Relaxed surfaces of Pt2GeSi (P21/m)

Miller indices refer to the conventional cell with roughly a = 5.7 Å, b = 3.6 Å, c = 6.0 Å, beta = 90.2°. A slab's termination, or an adsorbate's site, needn't be the most stable one. Unless it was free, the lattice is the bulk crystal's, which may come from another functional.

A (001) slab with H added as an adsorbate (Ge8HPt16Si8), relaxed in RPBE with the first 16 atoms held:
33
Lattice="3.6924 5.7751 0 -3.6924 5.7751 0 0 0 25.5073" pbc="T T F"
Ge -0.923 3.992 5.731
Ge -0.923 9.767 5.731
Pt -2.769 5.82 6.854
Pt 0.923 5.82 6.854
Pt 0.923 2.975 7.195
Pt 0.923 8.75 7.195
Si -0.923 7.014 7.773
Si 2.769 7.014 7.773
Si -2.769 4.664 8.956
Si 0.923 4.664 8.956
Pt -0.923 2.906 9.54
Pt -0.923 8.681 9.54
Pt -0.923 5.736 10.196
Pt 2.769 5.736 10.196
Ge 0.923 1.788 10.951
Ge 0.923 7.563 10.951
Ge -0.932 3.986 12.048
Ge -0.914 9.761 12.048
Pt 0.923 5.8 12.816
Pt -2.769 5.843 12.876
Pt 0.923 2.921 13.468
Pt 0.923 8.608 13.472
Si -0.911 6.907 14.055
Si 2.757 6.907 14.055
Si -2.769 4.51 15.187
Si 0.923 4.654 15.227
Pt -0.943 2.844 15.803
Pt -0.903 8.619 15.803
Pt -1.017 5.765 16.181
Pt 2.863 5.765 16.181
Ge 0.923 1.799 17.151
Ge 0.923 7.595 17.278
H 0.923 1.973 18.704

A (001) slab with H added as an adsorbate (Ge8HPt16Si8), relaxed in RPBE with the first 16 atoms held:
33
Lattice="3.6924 5.7751 0 -3.6924 5.7751 0 0 0 25.5073" pbc="T T F"
Ge -0.923 3.992 5.731
Ge -0.923 9.767 5.731
Pt -2.769 5.82 6.854
Pt 0.923 5.82 6.854
Pt 0.923 2.975 7.195
Pt 0.923 8.75 7.195
Si -0.923 7.014 7.773
Si 2.769 7.014 7.773
Si -2.769 4.664 8.956
Si 0.923 4.664 8.956
Pt -0.923 2.906 9.54
Pt -0.923 8.681 9.54
Pt -0.923 5.736 10.196
Pt 2.769 5.736 10.196
Ge 0.923 1.788 10.951
Ge 0.923 7.563 10.951
Ge -0.923 3.968 12.054
Ge -0.923 9.769 12.053
Pt -2.753 5.821 12.816
Pt 0.907 5.821 12.816
Pt 0.942 2.881 13.461
Pt 0.904 8.656 13.461
Si 2.769 6.792 14.118
Si -0.923 6.892 14.055
Si -2.841 4.579 15.237
Si 0.995 4.579 15.237
Pt -0.923 2.853 15.704
Pt -0.923 8.553 15.787
Pt -0.923 5.696 16.111
Pt 2.769 5.747 16.405
Ge 0.84 1.881 17.262
Ge 1.006 7.656 17.262
H 2.769 5.356 18.001

A (001) slab with CO added as an adsorbate (CGe8OPt16Si8), relaxed in RPBE with the first 16 atoms held:
34
Lattice="3.6924 5.7751 0 -3.6924 5.7751 0 0 0 25.5073" pbc="T T F"
Ge -0.923 3.992 5.731
Ge -0.923 9.767 5.731
Pt -2.769 5.82 6.854
Pt 0.923 5.82 6.854
Pt 0.923 2.975 7.195
Pt 0.923 8.75 7.195
Si -0.923 7.014 7.773
Si 2.769 7.014 7.773
Si -2.769 4.664 8.956
Si 0.923 4.664 8.956
Pt -0.923 2.906 9.54
Pt -0.923 8.681 9.54
Pt -0.923 5.736 10.196
Pt 2.769 5.736 10.196
Ge 0.923 1.788 10.951
Ge 0.923 7.563 10.951
Ge -0.946 3.973 12.044
Ge -0.959 9.759 12.045
Pt -2.743 5.813 12.847
Pt 0.956 5.82 12.827
Pt 0.86 8.668 13.448
Pt 0.866 2.862 13.465
Si -0.911 6.909 14.043
Si 2.772 6.818 14.156
Si 1.034 4.634 15.155
Si -2.773 4.655 15.201
Pt -1.055 2.874 15.747
Pt -0.977 8.625 15.72
Pt -0.799 5.735 16.119
Pt 2.836 5.807 16.454
Ge 0.816 2.279 17.31
Ge 0.839 7.661 17.259
C 2.992 5.356 18.351
O 3.083 5.061 19.465
